Relaxed surfaces of AlAsGe2Ti4O16 (Pmma)

Miller indices refer to the conventional cell with roughly a = 6.4 Å, b = 5.8 Å, c = 12.7 Å. A slab's termination, or an adsorbate's site, needn't be the most stable one. Unless it was free, the lattice is the bulk crystal's, which may come from another functional.

A (001) slab (2 Al, 2 As, 4 Ge, 32 O and 8 Ti atoms), relaxed in r2SCAN+rVV10:
48
Lattice="5.7699 0 0 0 6.3795 0 0 0 26.7685" pbc="T T F"
O 0 4.785 7.279
O 2.885 4.785 7.358
Ti 1.407 4.785 8.412
Ti 4.363 4.785 8.412
O 1.441 0.433 8.466
O 4.329 0.433 8.466
O 1.441 2.757 8.466
O 4.329 2.757 8.466
Ge 0 1.595 8.785
Ge 2.885 1.595 8.781
O 0 4.785 9.82
O 2.885 4.785 9.885
O 0 1.595 10.571
O 2.885 1.595 10.561
Al 0 4.785 11.648
As 2.885 4.785 11.641
O 1.5 3.575 11.779
O 4.27 3.575 11.779
O 1.5 5.994 11.779
O 4.27 5.994 11.779
Ti 1.443 1.595 11.913
Ti 4.327 1.595 11.913
O 0 1.595 13.107
O 2.885 1.595 13.147
O 2.885 4.785 13.622
O 0 4.785 13.661
Ti 1.443 4.785 14.856
Ti 4.327 4.785 14.856
O 1.5 0.385 14.99
O 4.27 0.385 14.99
O 1.5 2.804 14.99
O 4.27 2.804 14.99
Al 0 1.595 15.121
As 2.885 1.595 15.128
O 0 4.785 16.198
O 2.885 4.785 16.208
O 0 1.595 16.948
O 2.885 1.595 16.883
Ge 0 4.785 17.983
Ge 2.885 4.785 17.987
O 1.441 3.622 18.303
O 4.329 3.622 18.303
O 1.441 5.947 18.303
O 4.329 5.947 18.303
Ti 1.407 1.595 18.357
Ti 4.363 1.595 18.357
O 2.885 1.595 19.411
O 0 1.595 19.489

A (001) slab (2 Al, 2 As, 4 Ge, 32 O and 8 Ti atoms), relaxed in r2SCAN+rVV10:
48
Lattice="5.7699 0 0 0 6.3795 0 0 0 26.8568" pbc="T T F"
O 2.885 4.785 7.321
O 0 4.785 7.355
Ti 1.463 4.785 8.434
Ti 4.307 4.785 8.434
O 1.505 0.447 8.514
O 4.265 0.447 8.514
O 1.505 2.743 8.514
O 4.265 2.743 8.514
Al 0 1.595 8.83
As 2.885 1.595 8.822
O 0 4.785 9.857
O 2.885 4.785 9.875
O 0 1.595 10.615
O 2.885 1.595 10.551
Ge 0 4.785 11.662
Ge 2.885 4.785 11.695
O 1.444 3.56 11.816
O 4.326 3.56 11.816
O 1.444 6.009 11.816
O 4.326 6.009 11.816
Ti 1.415 1.595 11.942
Ti 4.355 1.595 11.942
O 2.885 1.595 13.136
O 0 1.595 13.17
O 0 4.785 13.687
O 2.885 4.785 13.721
Ti 1.415 4.785 14.915
Ti 4.355 4.785 14.915
O 1.444 0.371 15.041
O 4.326 0.371 15.041
O 1.444 2.819 15.041
O 4.326 2.819 15.041
Ge 0 1.595 15.195
Ge 2.885 1.595 15.162
O 0 4.785 16.241
O 2.885 4.785 16.306
O 0 1.595 16.999
O 2.885 1.595 16.982
Al 0 4.785 18.026
As 2.885 4.785 18.035
O 1.505 3.637 18.343
O 4.265 3.637 18.343
O 1.505 5.932 18.343
O 4.265 5.932 18.343
Ti 1.463 1.595 18.422
Ti 4.307 1.595 18.422
O 0 1.595 19.501
O 2.885 1.595 19.535

A (001) slab (4 Al, 4 As, 8 Ge, 64 O and 16 Ti atoms), relaxed in r2SCAN+rVV10 with the first 52 atoms held:
96
Lattice="5.7699 0 0 0 6.3795 0 0 0 39.5498" pbc="T T F"
O 0 1.595 13.116
O 2.885 1.595 13.1
O 0 4.785 13.741
O 2.885 4.785 13.757
O 1.442 0.379 15.017
O 4.328 0.379 15.017
Ge 0 1.595 15.02
Ge 2.885 1.595 15.008
O 1.442 2.811 15.017
O 4.328 2.811 15.017
Ti 1.423 4.785 15.028
Ti 4.347 4.785 15.028
O 0 4.785 16.288
O 2.885 4.785 16.33
O 0 1.595 16.921
O 2.885 1.595 16.919
Ti 1.438 1.595 18.198
Ti 4.332 1.595 18.198
O 1.501 3.584 18.193
O 4.269 3.584 18.193
Al 0 4.785 18.197
As 2.885 4.785 18.186
O 1.501 5.985 18.193
O 4.269 5.985 18.193
O 0 1.595 19.447
O 2.885 1.595 19.507
O 2.885 4.785 20.043
O 0 4.785 20.103
O 1.501 0.394 21.356
O 4.269 0.394 21.356
Al 0 1.595 21.353
As 2.885 1.595 21.363
O 1.501 2.796 21.356
O 4.269 2.796 21.356
Ti 1.438 4.785 21.352
Ti 4.332 4.785 21.352
O 0 4.785 22.629
O 2.885 4.785 22.631
O 2.885 1.595 23.219
O 0 1.595 23.262
Ti 1.423 1.595 24.522
Ti 4.347 1.595 24.522
O 1.442 3.568 24.533
O 4.328 3.568 24.533
Ge 0 4.785 24.53
Ge 2.885 4.785 24.542
O 1.442 6.001 24.533
O 4.328 6.001 24.533
O 0 1.595 25.809
O 2.885 1.595 25.793
O 0 4.785 26.434
O 2.885 4.785 26.45
O 0 4.785 7.42
O 2.885 4.785 7.386
O 1.505 0.449 8.504
O 4.265 0.449 8.504
O 1.505 2.741 8.504
O 4.265 2.741 8.504
Ti 1.463 4.785 8.501
Ti 4.307 4.785 8.501
Al 0 1.595 8.794
As 2.885 1.595 8.79
O 0 4.785 9.926
O 2.885 4.785 9.94
O 2.885 1.595 10.525
O 0 1.595 10.58
O 1.444 3.55 11.848
O 4.326 3.55 11.848
Ge 0 4.785 11.756
Ge 2.885 4.785 11.788
O 1.444 6.019 11.848
O 4.326 6.019 11.848
Ti 1.418 1.595 11.882
Ti 4.352 1.595 11.882
O 1.444 0.361 27.702
O 4.326 0.361 27.702
O 1.444 2.829 27.702
O 4.326 2.829 27.702
Ti 1.418 4.785 27.668
Ti 4.352 4.785 27.668
Ge 0 1.595 27.794
Ge 2.885 1.595 27.762
O 0 4.785 28.969
O 2.885 4.785 29.025
O 0 1.595 29.623
O 2.885 1.595 29.61
Al 0 4.785 30.756
As 2.885 4.785 30.759
Ti 1.463 1.595 31.049
Ti 4.307 1.595 31.049
O 1.505 3.639 31.046
O 4.265 3.639 31.046
O 1.505 5.931 31.046
O 4.265 5.931 31.046
O 0 1.595 32.13
O 2.885 1.595 32.164

A (001) slab (4 Al, 4 As, 8 Ge, 64 O and 16 Ti atoms), relaxed in r2SCAN+rVV10 with the first 52 atoms held:
96
Lattice="5.7699 0 0 0 6.3795 0 0 0 39.4615" pbc="T T F"
O 0 1.595 13.056
O 2.885 1.595 13.116
O 0 4.785 13.712
O 2.885 4.785 13.652
O 1.501 0.394 14.966
O 4.269 0.394 14.966
Al 0 1.595 14.962
As 2.885 1.595 14.973
O 1.501 2.796 14.966
O 4.269 2.796 14.966
Ti 1.438 4.785 14.962
Ti 4.332 4.785 14.962
O 0 4.785 16.238
O 2.885 4.785 16.24
O 2.885 1.595 16.829
O 0 1.595 16.871
Ti 1.423 1.595 18.131
Ti 4.347 1.595 18.131
O 1.442 3.568 18.142
O 4.328 3.568 18.142
Ge 0 4.785 18.139
O 1.442 6.001 18.142
O 4.328 6.001 18.142
Ge 2.885 4.785 18.151
O 0 1.595 19.418
O 2.885 1.595 19.402
O 0 4.785 20.043
O 2.885 4.785 20.059
O 1.442 0.379 21.319
O 4.328 0.379 21.319
Ge 0 1.595 21.322
Ge 2.885 1.595 21.31
O 1.442 2.811 21.319
O 4.328 2.811 21.319
Ti 1.423 4.785 21.33
Ti 4.347 4.785 21.33
O 0 4.785 22.59
O 2.885 4.785 22.633
O 0 1.595 23.224
O 2.885 1.595 23.221
Ti 1.438 1.595 24.5
Ti 4.332 1.595 24.5
O 1.501 3.584 24.496
O 4.269 3.584 24.496
Al 0 4.785 24.499
As 2.885 4.785 24.489
O 1.501 5.985 24.496
O 4.269 5.985 24.496
O 0 1.595 25.749
O 2.885 1.595 25.809
O 2.885 4.785 26.345
O 0 4.785 26.405
O 0 4.785 7.34
O 2.885 4.785 7.416
O 1.441 0.434 8.451
O 4.329 0.434 8.451
O 1.441 2.756 8.451
O 4.329 2.756 8.451
Ti 1.409 4.785 8.473
Ti 4.361 4.785 8.473
Ge 0 1.595 8.747
Ge 2.885 1.595 8.749
O 0 4.785 9.879
O 2.885 4.785 9.948
O 0 1.595 10.537
O 2.885 1.595 10.533
Al 0 4.785 11.729
As 2.885 4.785 11.73
O 1.497 3.565 11.808
O 4.273 3.565 11.808
O 1.497 6.004 11.808
O 4.273 6.004 11.808
Ti 1.438 1.595 11.857
Ti 4.332 1.595 11.857
Ti 1.438 4.785 27.604
Ti 4.332 4.785 27.604
O 1.497 0.375 27.653
O 4.273 0.375 27.653
Al 0 1.595 27.732
As 2.885 1.595 27.732
O 1.497 2.815 27.653
O 4.273 2.815 27.653
O 0 4.785 28.925
O 2.885 4.785 28.928
O 2.885 1.595 29.513
O 0 1.595 29.582
Ge 0 4.785 30.715
Ge 2.885 4.785 30.712
Ti 1.409 1.595 30.989
Ti 4.361 1.595 30.989
O 1.441 3.623 31.01
O 4.329 3.623 31.01
O 1.441 5.946 31.01
O 4.329 5.946 31.01
O 2.885 1.595 32.046
O 0 1.595 32.122
